Relaxed structures from a DFT study of Sn on Si's site at the 30° Shockley partial in Si (Fd-3m)

They can include metastable forms and reference structures, such as a clean host or a free molecule. Learned potentials proposed many of the starting structures, and made any amorphous part.

The defect in the dipole's cell (Si575Sn, charge -2), relaxed in r2SCAN:
576
Lattice="20.5541 -18.8822 0.9265 19.5229 18.8822 -0.7957 0 0 15.3992" pbc="T T T"
Si 11.992 9.021 -0.32
Si 27.566 9.824 -0.265
Si 16.495 5.887 -0.157
Si 25.375 6.675 -0.183
Si 25.359 9.023 -0.188
Si 14.23 9.808 -0.207
Si 14.259 12.176 -0.185
Si 21.012 2.741 -0.056
Si 16.548 3.531 -0.089
Si 23.218 3.534 -0.083
Si 23.165 5.886 -0.135
Si 18.719 6.668 -0.131
Si 18.702 9.025 -0.144
Si 20.926 9.807 -0.139
Si 20.938 12.164 -0.107
Si 23.158 12.949 -0.131
Si 16.5 12.955 -0.118
Si 23.198 15.304 -0.061
Si 16.564 15.314 -0.041
Si 18.806 16.106 -0.015
Si 12.386 -0.416 0.15
Si 18.915 -0.4 0.082
Si 14.558 0.385 0.075
Si 21.118 0.388 0.057
Si 19.053 -2.753 0.187
Si 25.755 -2.739 0.247
Si 12.431 -2.783 0.276
Si 28.065 -6.7 0.401
Si 10.292 -6.036 0.441
Si 10.291 -3.727 0.444
Sn 30.337 -3.428 0.408
Si 30.322 -6 0.505
Si 8.051 -6.727 0.559
Si 5.882 -2.777 0.677
Si 32.771 -2.661 0.853
Si 5.958 -0.396 0.855
Si 3.793 0.406 0.946
Si 39.554 -0.409 1.07
Si 37.363 0.398 1.121
Si 4.07 2.76 1.169
Si 32.858 -0.333 1.292
Si 6.339 3.524 1.251
Si 6.382 5.888 1.325
Si 33.115 3.609 1.432
Si 33.135 5.948 1.48
Si 8.631 6.642 1.521
Si 30.904 2.871 1.647
Si 28.697 6.717 1.605
Si 28.689 9.055 1.631
Si 10.885 9.812 1.594
Si 9.193 -0.626 1.725
Si 10.954 2.689 1.681
Si 13.135 5.873 1.678
Si 26.498 5.903 1.729
Si 15.354 9.029 1.732
Si 24.25 9.801 1.747
Si 24.341 2.749 1.84
Si 13.177 3.512 1.762
Si 26.538 3.552 1.778
Si 19.836 5.882 1.802
Si 15.364 6.667 1.753
Si 22.053 6.666 1.792
Si 22.033 9.019 1.782
Si 17.586 9.81 1.778
Si 24.254 12.149 1.775
Si 17.605 12.169 1.81
Si 19.836 12.953 1.828
Si 24.471 0.396 1.93
Si 17.675 2.742 1.857
Si 19.891 3.527 1.86
Si 19.892 15.31 1.903
Si 22.117 16.105 1.887
Si 15.602 -0.405 2.047
Si 22.268 -0.4 1.973
Si 28.809 -0.345 1.95
Si 11.254 0.365 2.047
Si 17.805 0.39 2.005
Si 17.967 -16.114 2.097
Si 20.193 -15.321 2.082
Si 20.181 -3.538 2.119
Si 15.733 -2.758 2.138
Si 22.396 -2.752 2.122
Si 20.245 -12.964 2.157
Si 15.825 -12.158 2.208
Si 22.475 -12.182 2.174
Si 15.827 -9.81 2.235
Si 22.492 -9.822 2.205
Si 18.044 -9.029 2.2
Si 18.023 -6.677 2.188
Si 24.713 -6.68 2.227
Si 20.24 -5.892 2.178
Si 13.536 -3.557 2.202
Si 26.867 -3.525 2.232
Si 24.724 -9.044 2.25
Si 13.578 -5.909 2.251
Si 26.944 -5.89 2.302
Si 9.176 -2.886 2.335
Si 30.892 0.608 2.258
Si 29.201 -9.86 2.404
Si 11.389 -9.065 2.351
Si 11.38 -6.727 2.377
Si 29.043 -2.644 2.425
Si 31.458 -6.699 2.48
Si 6.944 -5.958 2.503
Si 6.967 -3.619 2.552
Si 33.701 -5.91 2.658
Si 7.262 0.36 2.705
Si 33.793 -3.545 2.768
Si 36.045 -2.774 2.838
Si 2.721 -0.408 2.864
Si 0.53 0.397 2.915
Si 36.297 -0.414 3.045
Si 34.142 0.411 3.144
Si 7.484 2.7 3.159
Si 34.207 2.784 3.314
Si 32.027 6.718 3.424
Si 9.755 3.428 3.54
Si 29.786 3.718 3.537
Si 9.756 5.818 3.479
Si 29.787 6.026 3.54
Si 11.997 9.009 3.541
Si 11.993 6.635 3.583
Si 14.23 9.81 3.648
Si 27.581 9.81 3.584
Si 14.318 2.73 3.727
Si 27.637 2.794 3.713
Si 16.49 5.882 3.694
Si 23.175 5.885 3.713
Si 18.715 6.666 3.719
Si 25.385 6.679 3.663
Si 18.702 9.023 3.705
Si 25.365 9.027 3.661
Si 20.926 9.808 3.71
Si 14.251 12.18 3.673
Si 20.944 12.165 3.741
Si 16.495 12.953 3.74
Si 23.167 12.951 3.716
Si 27.68 0.435 3.84
Si 21.02 2.743 3.792
Si 16.541 3.525 3.762
Si 23.226 3.532 3.764
Si 16.571 15.311 3.832
Si 23.219 15.308 3.784
Si 18.805 16.106 3.85
Si 18.955 -0.398 3.92
Si 25.517 -0.394 3.901
Si 21.158 0.39 3.896
Si 21.28 -16.117 4
Si 16.892 -15.306 4.047
Si 23.523 -15.325 4.027
Si 19.06 -2.752 4.034
Si 14.447 0.382 3.955
Si 16.924 -12.953 4.115
Si 23.582 -12.966 4.102
Si 19.144 -12.171 4.091
Si 19.152 -9.816 4.122
Si 21.376 -9.035 4.127
Si 21.356 -6.68 4.111
Si 16.911 -5.896 4.115
Si 23.581 -5.898 4.138
Si 16.855 -3.544 4.061
Si 23.508 -3.542 4.076
Si 12.424 -2.778 4.132
Si 25.719 -2.743 4.115
Si 12.235 -0.434 4.055
Si 25.824 -12.192 4.167
Si 12.512 -9.833 4.247
Si 25.848 -9.824 4.189
Si 14.718 -9.031 4.17
Si 14.7 -6.682 4.164
Si 28.088 -9.042 4.301
Si 28.091 -6.663 4.252
Si 10.249 -5.916 4.298
Si 30.327 -5.84 4.346
Si 10.233 -3.555 4.308
Si 30.335 -3.447 4.313
Si 8.049 -6.726 4.41
Si 5.923 -2.795 4.519
Si 6.137 -0.433 4.644
Si 32.629 -2.725 4.656
Si 30.931 0.61 4.712
Si 3.93 0.389 4.75
Si 32.987 -0.394 5.025
Si 39.499 -0.407 4.963
Si 37.308 0.399 5.026
Si 4.09 2.753 5.008
Si 6.353 3.516 5.083
Si 6.392 5.884 5.166
Si 33.13 3.619 5.256
Si 33.14 5.955 5.327
Si 30.929 2.864 5.366
Si 8.637 6.644 5.365
Si 10.876 9.84 5.429
Si 10.927 2.674 5.548
Si 13.128 5.859 5.535
Si 28.693 6.723 5.502
Si 28.688 9.059 5.505
Si 13.162 3.494 5.618
Si 26.527 3.564 5.635
Si 19.838 5.882 5.649
Si 26.49 5.912 5.59
Si 15.359 6.659 5.605
Si 22.054 6.666 5.637
Si 15.353 9.022 5.582
Si 22.033 9.018 5.63
Si 17.587 9.804 5.629
Si 24.249 9.799 5.596
Si 24.25 12.147 5.629
Si 28.975 -0.355 5.678
Si 17.68 2.743 5.703
Si 24.333 2.75 5.699
Si 19.894 3.529 5.706
Si 17.61 12.163 5.658
Si 19.84 12.951 5.675
Si 22.132 16.106 5.731
Si 17.828 0.391 5.826
Si 24.437 0.397 5.823
Si 19.906 15.308 5.751
Si 20.188 -15.319 5.94
Si 15.634 -0.407 5.851
Si 22.243 -0.401 5.851
Si 17.96 -16.114 5.958
Si 20.242 -12.962 6.01
Si 22.472 -12.176 6.027
Si 18.02 -6.676 6.043
Si 20.236 -5.893 6.031
Si 13.541 -3.56 6.05
Si 20.171 -3.539 5.975
Si 15.738 -2.759 5.978
Si 22.381 -2.753 5.98
Si 11.101 0.344 5.997
Si 15.829 -12.155 6.054
Si 15.828 -9.807 6.086
Si 22.494 -9.816 6.055
Si 18.044 -9.028 6.052
Si 24.727 -9.036 6.102
Si 24.719 -6.672 6.076
Si 13.582 -5.912 6.093
Si 26.952 -5.878 6.148
Si 26.914 -3.511 6.059
Si 11.389 -9.068 6.176
Si 11.384 -6.731 6.178
Si 29.151 -2.686 6.15
Si 29.204 -9.856 6.251
Si 31.442 -6.658 6.313
Si 9.15 -2.874 6.313
Si 6.938 -5.961 6.357
Si 6.951 -3.624 6.43
Si 33.687 -5.896 6.515
Si 33.728 -3.526 6.602
Si 35.995 -2.763 6.677
Si 2.784 -0.406 6.663
Si 0.591 0.398 6.727
Si 7.099 0.391 6.658
Si 36.154 -0.399 6.934
Si 9.15 -0.622 6.969
Si 33.946 0.424 7.042
Si 7.456 2.721 7.028
Si 34.159 2.786 7.165
Si 9.749 5.827 7.331
Si 32.028 6.719 7.273
Si 9.74 3.439 7.396
Si 29.844 3.547 7.37
Si 29.828 5.908 7.382
Si 11.987 6.646 7.428
Si 11.991 9.026 7.379
Si 27.566 9.825 7.434
Si 27.65 2.773 7.544
Si 16.496 5.886 7.543
Si 25.372 6.682 7.517
Si 25.358 9.027 7.513
Si 14.229 9.812 7.493
Si 14.253 12.18 7.515
Si 27.839 0.427 7.616
Si 14.333 2.726 7.572
Si 21.009 2.743 7.644
Si 16.549 3.53 7.611
Si 23.215 3.535 7.616
Si 23.164 5.887 7.565
Si 18.721 6.667 7.569
Si 18.704 9.023 7.556
Si 20.928 9.806 7.561
Si 20.939 12.162 7.593
Si 23.159 12.948 7.568
Si 16.497 12.954 7.581
Si 23.205 15.303 7.638
Si 25.627 -0.393 7.717
Si 16.558 15.314 7.658
Si 18.803 16.107 7.685
Si 21.295 -16.116 7.844
Si 12.386 -0.417 7.849
Si 18.913 -0.4 7.781
Si 14.558 0.382 7.774
Si 21.114 0.39 7.755
Si 16.864 -15.317 7.901
Si 23.536 -15.326 7.868
Si 23.588 -12.966 7.946
Si 19.136 -12.176 7.943
Si 16.842 -3.542 7.914
Si 23.529 -3.536 7.914
Si 19.045 -2.753 7.886
Si 25.753 -2.743 7.945
Si 16.913 -12.959 7.967
Si 25.831 -12.197 8.012
Si 19.152 -9.819 7.972
Si 25.851 -9.827 8.036
Si 14.711 -9.035 8.021
Si 21.376 -9.035 7.977
Si 14.689 -6.686 8.017
Si 21.36 -6.678 7.96
Si 16.9 -5.895 7.966
Si 23.585 -5.894 7.985
Si 12.432 -2.783 7.975
Si 12.496 -9.817 8.098
Si 28.089 -9.041 8.149
Si 28.088 -6.661 8.1
Si 10.292 -6.035 8.14
Si 10.292 -3.727 8.143
Si 30.324 -3.443 8.137
Si 30.323 -5.836 8.202
Si 8.051 -6.726 8.258
Si 5.887 -2.776 8.377
Si 32.596 -2.713 8.529
Si 5.96 -0.396 8.555
Si 3.796 0.407 8.646
Si 39.553 -0.408 8.77
Si 37.361 0.397 8.822
Si 4.072 2.762 8.868
Si 6.341 3.526 8.95
Si 32.818 -0.371 8.98
Si 6.384 5.891 9.025
Si 33.112 3.61 9.131
Si 33.134 5.949 9.179
Si 8.632 6.646 9.219
Si 30.901 2.88 9.343
Si 28.696 6.719 9.303
Si 28.688 9.057 9.331
Si 10.878 9.837 9.278
Si 9.194 -0.627 9.425
Si 10.954 2.689 9.38
Si 13.138 5.868 9.373
Si 26.496 5.908 9.427
Si 15.354 9.031 9.43
Si 24.25 9.802 9.448
Si 24.338 2.75 9.537
Si 13.178 3.509 9.459
Si 26.533 3.558 9.469
Si 19.836 5.882 9.503
Si 15.364 6.668 9.452
Si 22.053 6.667 9.492
Si 22.034 9.019 9.483
Si 17.586 9.809 9.476
Si 24.255 12.15 9.476
Si 17.605 12.168 9.507
Si 19.836 12.953 9.526
Si 28.82 -0.37 9.623
Si 24.466 0.397 9.623
Si 17.675 2.742 9.557
Si 19.89 3.528 9.56
Si 19.897 15.31 9.597
Si 22.121 16.106 9.584
Si 15.602 -0.406 9.747
Si 22.263 -0.4 9.669
Si 11.254 0.364 9.746
Si 17.804 0.39 9.705
Si 17.966 -16.115 9.797
Si 20.193 -15.321 9.782
Si 20.174 -3.539 9.815
Si 15.732 -2.758 9.839
Si 22.386 -2.752 9.813
Si 20.245 -12.964 9.856
Si 15.824 -12.158 9.907
Si 22.475 -12.181 9.874
Si 15.826 -9.81 9.935
Si 22.492 -9.822 9.903
Si 18.043 -9.029 9.899
Si 24.725 -9.043 9.95
Si 18.021 -6.677 9.888
Si 24.711 -6.681 9.925
Si 20.238 -5.893 9.877
Si 13.534 -3.557 9.902
Si 26.894 -3.526 9.908
Si 30.883 0.619 9.949
Si 13.577 -5.909 9.951
Si 26.941 -5.888 9.997
Si 9.178 -2.886 10.036
Si 29.119 -2.7 9.976
Si 29.203 -9.855 10.101
Si 11.388 -9.063 10.051
Si 11.38 -6.726 10.077
Si 31.447 -6.662 10.161
Si 6.945 -5.958 10.203
Si 6.969 -3.619 10.253
Si 33.695 -5.903 10.359
Si 33.74 -3.537 10.439
Si 7.263 0.361 10.404
Si 36.012 -2.772 10.517
Si 2.722 -0.408 10.562
Si 0.531 0.398 10.614
Si 36.286 -0.417 10.739
Si 34.12 0.386 10.831
Si 7.485 2.701 10.857
Si 34.198 2.768 11.007
Si 32.027 6.72 11.122
Si 9.755 3.429 11.238
Si 29.785 3.721 11.234
Si 9.757 5.818 11.175
Si 29.785 6.029 11.239
Si 11.998 9.008 11.219
Si 11.994 6.634 11.271
Si 14.228 9.813 11.344
Si 27.581 9.809 11.285
Si 14.317 2.73 11.426
Si 27.636 2.792 11.392
Si 16.489 5.882 11.393
Si 23.175 5.886 11.413
Si 18.715 6.667 11.42
Si 25.386 6.678 11.364
Si 18.701 9.024 11.404
Si 25.365 9.027 11.362
Si 20.926 9.808 11.41
Si 14.249 12.185 11.371
Si 20.944 12.165 11.44
Si 16.494 12.954 11.435
Si 23.167 12.951 11.416
Si 27.669 0.434 11.5
Si 21.019 2.743 11.492
Si 16.541 3.525 11.462
Si 23.226 3.532 11.464
Si 16.569 15.314 11.505
Si 23.219 15.308 11.483
Si 18.803 16.106 11.534
Si 18.954 -0.398 11.62
Si 25.507 -0.393 11.593
Si 21.157 0.39 11.595
Si 21.281 -16.117 11.699
Si 16.883 -15.314 11.745
Si 23.524 -15.325 11.726
Si 19.06 -2.752 11.734
Si 14.447 0.382 11.655
Si 16.92 -12.958 11.814
Si 23.582 -12.966 11.801
Si 19.141 -12.175 11.79
Si 19.15 -9.819 11.821
Si 21.374 -9.038 11.825
Si 21.354 -6.682 11.81
Si 16.91 -5.895 11.815
Si 23.578 -5.901 11.835
Si 16.854 -3.544 11.762
Si 23.504 -3.545 11.757
Si 12.425 -2.778 11.834
Si 25.712 -2.743 11.781
Si 12.235 -0.433 11.755
Si 25.824 -12.192 11.867
Si 12.511 -9.832 11.946
Si 25.848 -9.825 11.888
Si 14.718 -9.03 11.87
Si 14.7 -6.682 11.864
Si 28.089 -6.664 11.946
Si 30.334 -3.45 11.941
Si 28.088 -9.043 11.999
Si 10.249 -5.915 11.998
Si 30.326 -5.842 12.047
Si 10.233 -3.555 12.009
Si 8.049 -6.726 12.111
Si 5.923 -2.795 12.219
Si 6.138 -0.433 12.343
Si 32.621 -2.728 12.361
Si 3.93 0.388 12.449
Si 30.924 0.619 12.402
Si 32.974 -0.397 12.728
Si 39.496 -0.408 12.657
Si 37.304 0.398 12.72
Si 4.089 2.752 12.707
Si 6.353 3.514 12.782
Si 33.129 3.619 12.95
Si 6.391 5.881 12.865
Si 33.14 5.955 13.024
Si 30.928 2.869 13.065
Si 8.636 6.641 13.063
Si 10.886 9.814 13.113
Si 10.926 2.675 13.247
Si 13.126 5.862 13.23
Si 28.693 6.722 13.203
Si 28.688 9.058 13.206
Si 28.944 -0.311 13.343
Si 13.161 3.496 13.316
Si 26.532 3.553 13.329
Si 19.838 5.883 13.349
Si 26.493 5.904 13.288
Si 15.358 6.659 13.303
Si 22.055 6.666 13.337
Si 15.352 9.023 13.278
Si 22.033 9.018 13.33
Si 17.585 9.806 13.327
Si 24.249 9.799 13.296
Si 24.25 12.147 13.329
Si 17.68 2.743 13.403
Si 24.335 2.75 13.398
Si 19.894 3.529 13.406
Si 17.609 12.165 13.355
Si 19.839 12.952 13.373
Si 19.899 15.309 13.444
Si 22.127 16.106 13.427
Si 22.243 -0.402 13.549
Si 17.828 0.391 13.526
Si 24.437 0.397 13.521
Si 20.187 -15.32 13.638
Si 15.635 -0.406 13.552
Si 17.958 -16.115 13.654
Si 20.24 -12.963 13.708
Si 22.471 -12.178 13.726
Si 18.021 -6.676 13.742
Si 20.238 -5.893 13.73
Si 20.177 -3.539 13.672
Si 26.867 -3.513 13.729
Si 15.739 -2.758 13.68
Si 22.391 -2.754 13.674
Si 29.056 -2.632 13.684
Si 11.1 0.345 13.696
Si 15.829 -12.155 13.753
Si 15.828 -9.807 13.785
Si 22.491 -9.818 13.754
Si 18.045 -9.028 13.751
Si 24.725 -9.04 13.801
Si 24.717 -6.675 13.775
Si 13.583 -5.911 13.793
Si 26.95 -5.882 13.842
Si 13.542 -3.56 13.75
Si 29.203 -9.86 13.948
Si 11.389 -9.068 13.876
Si 11.384 -6.731 13.878
Si 31.455 -6.697 13.995
Si 9.149 -2.874 14.013
Si 6.938 -5.961 14.057
Si 6.949 -3.624 14.131
Si 33.689 -5.896 14.22
Si 33.77 -3.522 14.288
Si 36.024 -2.763 14.359
Si 2.781 -0.407 14.36
Si 0.588 0.395 14.424
Si 7.098 0.39 14.358
Si 36.157 -0.398 14.63
Si 9.15 -0.622 14.669
Si 33.952 0.436 14.733
Si 7.455 2.72 14.728
Si 34.162 2.795 14.86
Si 9.749 5.826 15.03
Si 32.029 6.717 14.972
Si 9.739 3.439 15.095
Si 29.846 3.543 15.074
Si 29.829 5.905 15.083
Si 11.988 6.644 15.128
Si 27.651 2.771 15.247
Si 27.836 0.424 15.321
Si 14.331 2.73 15.272
Si 25.624 -0.391 15.418
Si 21.291 -16.12 15.543
Si 16.867 -15.314 15.598
Si 23.532 -15.332 15.567
Si 23.582 -12.974 15.645
Si 19.137 -12.174 15.642
Si 16.847 -3.542 15.613
Si 23.531 -3.536 15.615
Si 16.914 -12.957 15.666
Si 25.823 -12.21 15.711
Si 19.153 -9.818 15.671
Si 25.839 -9.846 15.735
Si 14.712 -9.035 15.72
Si 21.377 -9.034 15.676
Si 14.69 -6.686 15.717
Si 21.362 -6.677 15.66
Si 16.901 -5.895 15.666
Si 23.588 -5.894 15.685
Si 12.496 -9.819 15.797
Si 28.071 -9.07 15.849
